Relaxed point defects in Sc4SiS3 (I4/mmm)

Each is one defect in a periodic cell, named by the atoms that it adds and removes. Nearby atoms may have rearranged, and its site needn't be the most stable one. Unless it was free, the lattice is the bulk crystal's, which may come from another functional.

One interstitial He atom (HeS24Sc32Si8), relaxed in r2SCAN with the lattice free:
65
Lattice="-10.5767 -0.0112 -0.0139 -0.0113 -10.5767 0.0139 0.0139 -0.0139 10.6177" pbc="T T T"
Si -0.024 -5.292 0.006
He -1.579 -3.737 1.554
Sc -10.573 -10.583 2.604
Sc -10.534 -5.37 2.632
S -7.94 -5.308 2.644
Sc -5.321 -5.331 2.604
S -5.28 -2.673 2.637
S -7.929 -0.016 2.637
Sc -5.298 -0.018 2.6
S -2.643 -0.036 2.637
Sc -7.942 -7.962 2.693
S -5.311 -7.964 2.65
Sc -2.68 -8.004 2.714
S -0.019 -7.953 2.658
S -2.707 -5.418 2.693
S -10.474 -2.62 2.679
Sc -7.889 -2.647 2.7
Sc -2.705 -2.611 2.742
Si -7.944 -7.96 5.305
Sc -5.301 -7.966 5.309
Si -2.656 -7.969 5.319
Sc -0.01 -7.955 5.32
Sc -7.938 -5.317 5.306
S -5.299 -5.321 5.305
Sc -2.659 -5.328 5.317
S -0.008 -5.308 5.316
Sc -10.565 -2.669 5.303
Si -7.923 -2.671 5.305
Sc -5.287 -2.671 5.305
Si -2.641 -2.675 5.297
Sc -7.927 -0.026 5.295
S -5.289 -0.027 5.295
Sc -2.645 -0.029 5.305
S 0.005 -0.017 5.305
Sc -7.943 -7.961 7.919
Sc -2.658 -7.963 7.925
Sc -7.93 -2.669 7.911
S -5.298 -2.671 7.942
Sc -2.662 -2.654 7.886
S -7.932 -0.025 7.944
S -2.645 -0.018 7.942
Sc -0.006 -10.584 8.004
S -5.302 -7.96 7.958
S -0.012 -7.951 7.967
S -7.942 -5.316 7.954
Sc -5.309 -5.321 7.99
S -2.655 -5.312 7.952
Sc 0 -5.316 8.004
S -0.004 -2.661 7.952
Sc -5.294 -0.022 7.983
Sc -10.532 -2.641 10.547
S -2.69 -2.626 10.488
Si -0.008 -10.586 10.621
S -7.942 -7.962 10.612
Sc -5.306 -7.964 10.608
S -2.656 -7.965 10.619
Sc -0.004 -7.949 10.614
Sc -2.686 -5.36 10.561
Sc -7.943 -5.323 10.6
Si -5.307 -5.319 10.607
S -7.928 -2.671 10.605
Sc -5.298 -2.67 10.582
Sc -7.928 -0.022 10.594
Si -5.29 -0.026 10.6
Sc -2.646 -0.018 10.582

One interstitial Ni atom (NiS24Sc32Si8), relaxed in r2SCAN with the lattice free:
65
Lattice="-10.5872 0.0015 0.0063 0.0016 -10.5872 -0.0063 -0.0063 0.0062 10.6166" pbc="T T T"
Si -0.013 -5.277 0.001
S -2.626 -2.663 0.014
Ni -1.331 -3.959 1.352
Sc -5.309 -10.566 2.599
S -2.647 -10.544 2.647
S -10.571 -7.986 2.641
S -5.279 -7.936 2.633
S -7.89 -5.304 2.641
Sc -5.284 -5.306 2.591
S -2.634 -5.278 2.633
S -0.012 -2.656 2.633
Sc -10.571 -0.004 2.598
S -7.941 -0.009 2.639
Sc -7.913 -7.963 2.68
Sc -2.644 -7.931 2.68
Sc -10.438 -5.437 2.704
Sc -7.946 -2.644 2.686
S -5.333 -2.641 2.653
Sc -2.787 -2.502 2.789
S -5.295 -10.58 5.296
Sc -2.646 -10.572 5.316
Sc -10.58 -7.953 5.308
Si -7.932 -7.943 5.292
Sc -5.288 -7.938 5.291
Si -2.64 -7.932 5.284
S -10.578 -5.298 5.316
Sc -7.922 -5.295 5.308
S -5.286 -5.291 5.288
Sc -2.647 -5.288 5.287
Sc -10.589 -2.641 5.293
Si -7.945 -2.648 5.29
Sc -5.305 -2.642 5.322
Si -2.654 -2.636 5.345
S -10.586 -0.003 5.294
Sc -7.939 0 5.297
Sc -2.647 -7.963 7.894
S -10.584 -7.935 7.95
Sc -7.935 -7.941 7.907
S -5.293 -7.946 7.939
S -7.94 -5.292 7.95
S -2.647 -5.303 7.904
S -10.574 -2.642 7.91
Sc -7.914 -2.641 7.901
Sc -2.649 -2.641 7.944
S -7.931 0.005 7.945
Sc -10.574 -10.562 7.966
Sc -10.566 -5.31 7.984
Sc -5.314 -5.301 7.966
S -5.285 -2.651 7.957
Sc -5.289 -0.001 7.99
S -2.638 -0.005 7.957
Sc -2.727 -5.425 10.459
Sc -10.452 -2.562 10.465
Si -10.574 -10.554 10.59
Sc -7.922 -10.566 10.589
Sc -5.309 -7.953 10.589
S -2.649 -7.977 10.589
Sc -10.573 -7.926 10.59
S -7.94 -7.936 10.598
Sc -7.95 -5.303 10.59
Si -5.321 -5.301 10.59
S -7.9 -2.64 10.595
Sc -5.284 -2.649 10.597
Si -5.285 -0.005 10.607
Sc -2.64 -0.006 10.597

One interstitial B atom (BS24Sc32Si8), relaxed in r2SCAN with the lattice free:
65
Lattice="-10.5815 0 0.0843 0.0001 -10.5853 0.0062 -0.0841 -0.0062 10.6117" pbc="T T T"
Sc -2.65 -5.302 0.037
Si -0.008 -5.303 0.022
S -2.65 -2.657 0.037
Sc -0.011 -2.663 0.018
Sc -2.638 -0.011 0.049
S -2.637 -7.956 0.051
Sc -10.573 -7.95 0.119
Si -10.57 -0.01 0.164
Sc -7.776 -7.978 2.552
Sc -5.284 -5.296 2.645
Sc -0.052 -5.247 2.62
S -7.81 -0.138 2.575
Sc -5.265 -0.042 2.629
S -5.236 -7.958 2.666
S -7.952 -5.319 2.701
S -2.667 -5.308 2.691
Sc -7.947 -2.697 2.728
S -5.304 -2.673 2.679
Sc -2.671 -2.681 2.73
S -0.021 -2.619 2.679
S -2.617 -0.015 2.701
Sc -2.66 -7.941 2.753
S -10.548 -7.849 2.817
Sc -10.45 -10.512 2.866
B -9.327 -8.717 3.993
Sc -8.158 -10.52 5.215
Sc -5.407 -7.963 5.311
Si -8.088 -7.878 5.268
S -5.37 -5.307 5.338
Sc -2.726 -5.314 5.347
S -0.075 -5.322 5.335
Sc -5.373 -2.656 5.338
Si -2.737 -2.679 5.344
Sc -0.093 -2.69 5.342
Si -8.022 -2.615 5.348
S -5.416 -0.015 5.323
Si -2.789 -7.965 5.357
Sc -7.996 -5.231 5.366
Sc -2.759 -0.034 5.356
Sc -0.2 -7.981 5.519
S -0.2 -0.124 5.475
Sc -8.04 -7.96 7.935
S -5.41 -7.958 7.966
Sc -2.776 -7.964 7.969
S -8.03 -5.306 8.005
Sc -5.382 -5.309 8.028
S -2.741 -5.32 7.999
Sc -0.096 -5.305 8.029
Sc -8.027 -2.662 7.967
S -5.388 -2.666 7.987
Sc -2.754 -2.678 7.957
S -0.099 -2.678 7.991
S -8.048 -0.017 7.96
Sc -5.4 -0.02 8.016
S -2.757 -0.031 8.013
S -0.111 -7.958 8.06
Sc -0.108 -0.036 8.068
S -8.015 -7.96 10.582
Sc -5.369 -7.963 10.622
Si -5.381 -5.317 10.642
S -8.023 -2.675 10.646
Sc -5.375 -2.671 10.634
Sc -8.011 -0.045 10.62
Si -5.363 -0.025 10.621
Sc -8.026 -5.298 10.656

One interstitial O atom (OS24Sc32Si8), relaxed in r2SCAN with the lattice free:
65
Lattice="-10.5786 -0.0087 -0.0037 -0.0087 -10.5786 -0.0037 0.0037 0.0037 10.6101" pbc="T T T"
S -7.912 -7.957 0.003
Sc -10.537 -7.937 -0.002
Si -5.272 -5.352 0.005
Si -10.558 -5.295 0.002
Sc -7.918 -5.303 0.006
Sc -2.621 -5.265 0.002
Sc -10.566 -2.655 0.006
S -7.94 -2.677 -0.001
S -2.641 -2.64 0.007
Si -0.037 -0.001 0.009
O -4.42 -9.727 0.893
Sc -10.564 -5.301 2.612
Sc -5.281 -5.25 2.621
S -5.272 -2.64 2.649
Sc -10.513 -0.018 2.621
S -7.903 -0.009 2.649
Sc -5.282 -0.019 2.574
Sc -2.654 -7.96 2.696
S -10.57 -7.947 2.655
Sc -7.918 -7.938 2.703
S -5.308 -7.858 2.743
S -7.926 -5.296 2.66
S -2.632 -5.298 2.659
S -10.559 -2.663 2.66
Sc -7.922 -2.659 2.697
Sc -2.622 -2.646 2.707
S -2.542 -0.036 2.746
Sc -10.568 -7.944 5.31
Si -7.928 -7.942 5.313
Si -2.634 -7.94 5.31
S -10.564 -5.301 5.306
Sc -7.923 -5.299 5.313
S -5.277 -5.293 5.313
Sc -2.628 -5.296 5.314
Sc -10.562 -2.66 5.313
Si -7.918 -2.655 5.307
Sc -5.27 -2.657 5.316
Si -2.626 -2.656 5.317
S -10.556 -0.013 5.313
Sc -7.92 -0.007 5.316
S -5.27 -0.007 5.252
Sc -5.284 -7.927 5.35
Sc -2.612 -0.012 5.354
Sc -7.927 -7.943 7.92
Sc -2.622 -7.929 7.927
Sc -7.923 -2.66 7.92
S -5.277 -2.675 7.946
Sc -2.627 -2.656 7.924
S -7.938 -0.014 7.946
Sc -5.309 -0.046 7.918
S -10.561 -7.941 7.957
S -5.276 -7.949 7.972
Sc -10.561 -5.298 8
S -7.918 -5.301 7.962
Sc -5.273 -5.286 7.997
S -2.626 -5.289 7.961
S -10.564 -2.655 7.962
Sc -10.549 -0.01 7.997
S -2.633 -0.004 7.976
Si -5.402 -0.139 10.478
Sc -5.284 -8.003 10.597
S -2.557 -7.864 10.576
Sc -5.301 -2.722 10.583
Sc -7.985 -0.038 10.583
Sc -2.688 -0.012 10.601

One interstitial F atom (FS24Sc32Si8), relaxed in r2SCAN with the lattice free:
65
Lattice="-10.5878 -0.0066 -0.0146 -0.0067 -10.5878 0.0146 0.0145 -0.0145 10.6313" pbc="T T T"
Sc -7.951 -10.592 0.012
Sc -5.284 -7.951 0.01
S -2.634 -7.949 0.043
Si -5.276 -5.307 0.006
Sc -2.632 -5.299 0.01
Sc -10.579 -2.639 -0.003
S -7.934 -2.648 0.002
Si -0.011 -10.572 0.07
S -10.426 -7.762 2.524
S -2.82 -0.156 2.524
Sc -5.277 -5.306 2.621
Sc -10.536 -5.222 2.591
Sc -5.361 -0.046 2.591
S -7.975 -10.591 2.677
Sc -0.006 -10.576 2.681
S -5.242 -7.964 2.67
Sc -7.877 -7.931 2.695
S -7.903 -5.288 2.65
S -2.619 -5.341 2.67
Sc -7.928 -2.655 2.704
S -5.294 -2.68 2.65
Sc -2.652 -2.706 2.695
S -10.58 -2.615 2.663
Sc -2.587 -7.996 2.769
F -1.236 -9.347 3.941
Sc -2.588 -10.553 5.287
Si -7.954 -7.97 5.316
Sc -0.03 -7.995 5.287
Sc -5.312 -7.947 5.338
S -10.567 -5.343 5.312
Sc -7.919 -5.324 5.314
S -5.283 -5.3 5.327
Sc -2.635 -5.27 5.338
Sc -10.544 -2.708 5.339
Si -7.9 -2.683 5.323
Sc -5.259 -2.664 5.314
Si -2.612 -2.629 5.316
Sc -7.875 -0.038 5.339
S -5.239 -0.016 5.312
Si -2.738 -7.845 5.435
S -10.426 -0.156 5.515
S -10.568 -7.968 7.945
Sc -7.922 -7.966 7.933
Sc -7.904 -2.679 7.94
Sc -2.616 -2.661 7.933
S -2.615 -0.015 7.945
S -5.285 -7.957 7.995
Sc -2.636 -7.946 7.983
Sc -10.563 -5.317 8.007
S -7.916 -5.322 7.97
Sc -5.272 -5.311 8.026
S -2.625 -5.298 7.995
S -10.552 -2.686 7.99
S -5.261 -2.666 7.97
S -7.897 -0.031 7.99
Sc -5.266 -0.019 8.007
Sc -10.54 -0.043 8.076
S -7.905 -7.954 10.621
Sc -10.551 -7.937 10.594
Si -10.555 -5.291 10.609
Sc -7.908 -5.303 10.622
Sc -5.279 -2.675 10.622
S -2.629 -2.678 10.621
Si -5.292 -0.027 10.609
Sc -2.646 -0.032 10.594

One interstitial N atom (NS24Sc32Si8), relaxed in r2SCAN with the lattice free:
65
Lattice="-10.5837 -0.0277 -0.0357 -0.0277 -10.5837 0.0357 0.0356 -0.0356 10.6049" pbc="T T T"
Sc -7.982 -10.599 0.042
S -2.66 -7.95 0.024
S -7.952 -2.658 0.001
Sc -0.011 -2.628 0.042
Si -0.052 -10.558 0.168
S -10.441 -7.804 2.51
S -2.807 -0.169 2.51
Sc -10.569 -5.26 2.588
S -7.926 -5.301 2.641
Sc -5.295 -5.315 2.61
S -5.31 -2.685 2.64
Sc -5.35 -0.041 2.588
S -8.034 -10.598 2.692
S -5.274 -7.973 2.653
Sc -2.632 -7.978 2.711
Sc -7.876 -7.949 2.694
S -2.638 -5.336 2.653
Sc -7.945 -2.665 2.691
Sc -2.661 -2.735 2.694
S -0.013 -2.576 2.692
Sc -0.324 -10.286 2.95
N -1.635 -8.975 4.273
Sc -2.626 -10.582 5.317
Si -7.939 -7.991 5.305
Sc -5.303 -7.976 5.316
Sc -0.029 -7.984 5.317
Si -2.661 -7.949 5.343
S -10.564 -5.361 5.288
Sc -7.912 -5.346 5.295
S -5.273 -5.337 5.301
Sc -2.634 -5.307 5.316
Sc -10.552 -2.74 5.3
Si -7.904 -2.706 5.304
Sc -5.264 -2.698 5.295
Si -2.619 -2.671 5.305
Sc -7.871 -0.058 5.3
S -5.249 -0.046 5.288
S -10.437 -0.173 5.455
S -10.559 -8.005 7.937
Sc -7.893 -7.993 7.918
S -7.909 -5.35 7.945
Sc -7.899 -2.712 7.914
S -5.26 -2.701 7.945
Sc -2.617 -2.717 7.918
S -2.606 -0.051 7.937
S -5.273 -7.99 7.957
Sc -2.641 -7.969 7.951
Sc -10.557 -5.351 7.975
Sc -5.267 -5.343 7.989
S -2.621 -5.337 7.957
S -10.549 -2.714 7.962
S -7.896 -0.061 7.962
Sc -5.26 -0.054 7.975
Sc -10.54 -0.071 8.056
Sc -10.549 -7.979 10.553
S -7.907 -7.985 10.598
Sc -5.273 -7.995 10.594
Si -10.553 -5.328 10.578
Sc -7.907 -5.335 10.591
Si -5.261 -5.349 10.601
Sc -2.616 -5.337 10.594
Sc -5.275 -2.703 10.591
S -2.625 -2.703 10.598
Si -5.282 -0.058 10.578
Sc -2.631 -0.061 10.553

One interstitial H atom (HS24Sc32Si8), relaxed in r2SCAN with the lattice free:
65
Lattice="-10.5575 0.0018 0.0025 0.0018 -10.5575 -0.0025 -0.0026 0.0026 10.5948" pbc="T T T"
S -2.648 -7.917 0.015
S -7.925 -10.55 2.642
S -10.539 -7.903 2.617
S -5.284 -7.913 2.635
S -7.926 -5.273 2.638
Sc -5.296 -5.269 2.598
S -2.652 -5.281 2.635
Sc -0.003 -5.273 2.597
S -5.292 -2.639 2.638
S -0.015 -2.64 2.642
Sc -5.293 -0.005 2.599
S -2.662 -0.026 2.617
Sc -0.005 -0.005 2.594
Sc -7.916 -7.912 2.678
Sc -2.626 -7.939 2.733
Sc -7.933 -2.632 2.68
Sc -2.653 -2.649 2.678
H -1.788 -8.777 4.37
Sc -2.644 -10.517 5.278
Si -7.952 -7.916 5.288
Sc -5.307 -7.912 5.288
Sc -0.048 -7.921 5.278
Sc -7.931 -5.277 5.287
S -5.295 -5.27 5.291
Sc -2.653 -5.258 5.288
S -0.01 -5.277 5.289
Si -7.928 -2.637 5.292
Sc -5.288 -2.634 5.287
Si -2.649 -2.613 5.288
Sc -0.007 -2.649 5.294
S -10.553 -0.012 5.301
Sc -7.918 -0.001 5.296
S -5.289 0.003 5.291
Si -2.722 -7.843 5.364
Sc -7.931 -7.917 7.896
S -5.297 -7.915 7.941
Sc -2.649 -7.916 7.914
S -0.007 -7.914 7.934
S -7.93 -5.274 7.936
S -2.65 -5.268 7.941
Sc -7.932 -2.633 7.902
S -5.29 -2.635 7.936
Sc -2.648 -2.634 7.896
S -0.009 -2.637 7.938
S -7.93 0.002 7.941
S -2.653 0 7.937
Sc -5.295 -5.27 7.979
Sc -0.006 -5.269 7.977
Sc -5.298 -0.001 7.98
Sc -0.006 -0.003 7.977
Si -0.014 -10.551 10.582
S -7.927 -7.912 10.585
Sc -5.29 -7.916 10.583
Sc -0.005 -7.91 10.57
Sc -7.931 -5.271 10.586
Si -5.289 -5.275 10.585
Sc -2.649 -5.275 10.583
Si -0.011 -5.272 10.584
S -7.931 -2.634 10.589
Sc -5.294 -2.634 10.586
S -2.653 -2.638 10.585
Sc -0.011 -2.634 10.584
Sc -7.933 0.004 10.587
Si -5.294 0.003 10.586
Sc -2.657 -0.002 10.573

One interstitial C atom (CS24Sc32Si8), relaxed in r2SCAN with the lattice free:
65
Lattice="-10.5941 0.0297 0.0371 0.0298 -10.5941 0.0371 -0.037 -0.037 10.6179" pbc="T T T"
S -2.646 -2.649 0.023
Sc 0.001 -2.647 0.026
Sc -2.643 -0.003 0.026
Si -10.553 -10.557 0.19
S -0.162 -7.778 2.528
S -7.774 -0.166 2.528
Sc -5.299 -5.303 2.635
Sc -0.032 -5.247 2.609
Sc -5.243 -0.035 2.609
Sc -7.954 -7.958 2.703
S -5.314 -7.968 2.679
Sc -2.706 -7.944 2.719
S -7.964 -5.318 2.679
S -2.672 -5.293 2.664
Sc -7.94 -2.71 2.719
S -5.289 -2.676 2.664
Sc -2.653 -2.656 2.718
S -10.593 -2.566 2.716
S -2.592 -0.002 2.679
Sc -10.253 -10.257 3.016
C -8.987 -8.991 4.268
Sc -5.288 -7.974 5.342
Si -2.672 -7.988 5.334
Sc -0.008 -8.002 5.322
Sc -7.971 -5.292 5.342
S -5.329 -5.333 5.328
Sc -2.687 -5.337 5.324
S -0.031 -5.349 5.317
Si -7.984 -2.675 5.334
Sc -5.333 -2.691 5.324
Si -2.696 -2.7 5.333
Sc -0.044 -2.722 5.328
Sc -7.998 -0.012 5.322
S -5.345 -0.035 5.317
Sc -2.718 -0.047 5.328
Si -7.945 -7.949 5.365
S -0.17 -0.173 5.502
Sc -2.705 -2.709 7.948
Sc -7.964 -7.968 7.994
S -5.329 -7.987 7.989
Sc -2.704 -7.993 7.952
S -0.036 -8 7.978
S -7.983 -5.333 7.989
Sc -5.335 -5.339 8.021
S -2.689 -5.347 7.975
Sc -0.036 -5.345 8.008
Sc -7.989 -2.708 7.952
S -5.343 -2.693 7.975
S -0.049 -2.709 7.994
S -2.705 -0.053 7.994
S -7.996 -0.04 7.978
Sc -5.341 -0.04 8.008
Sc -0.057 -0.061 8.086
Sc -5.325 -7.992 10.631
S -2.694 -7.982 10.63
Sc -0.051 -7.98 10.6
Sc -7.989 -5.329 10.631
Si -5.342 -5.346 10.637
Sc -2.696 -5.329 10.621
Si -0.045 -5.323 10.611
S -7.978 -2.698 10.63
Sc -5.325 -2.7 10.621
Sc -7.977 -0.055 10.6
Si -5.319 -0.049 10.611
S -7.98 -7.983 10.651
